Relaxed structures from a DFT study of gaseous SiF2Cl2; name: dichlorodifluorosilane

They can include metastable forms and fragments. An ion may have rearranged or come apart. Learned potentials proposed many of the starting structures.

The neutral form of SiF2Cl2 (2 Cl, 2 F and 1 Si atoms, singlet), relaxed in ωB97X-D3(BJ):
5
pbc="F F F"
Si -0.079 -0.008 -0.011
F -0.863 -1.369 -0.141
F -1.126 1.164 -0.123
Cl 0.819 0.072 1.782
Cl 1.248 0.141 -1.507

The cation of SiF2Cl2 (2 Cl, 2 F and 1 Si atoms, charge +1, doublet), relaxed in ωB97X-D3(BJ):
5
pbc="F F F"
Si -0.233 -0.048 0.16
F -0.556 -1.428 0.766
F -1.263 1.054 0.479
Cl 1.72 0.534 0.406
Cl 0.332 -0.112 -1.811

The anion of SiF2Cl2 (2 Cl, 2 F and 1 Si atoms, charge -1, doublet), relaxed in ωB97X-D3(BJ):
5
pbc="F F F"
Si 0.249 -0.032 0.034
F -0.89 -1.175 -0.153
F -0.58 1.362 -0.049
Cl 0.304 -0.129 2.287
Cl 0.917 -0.025 -2.12
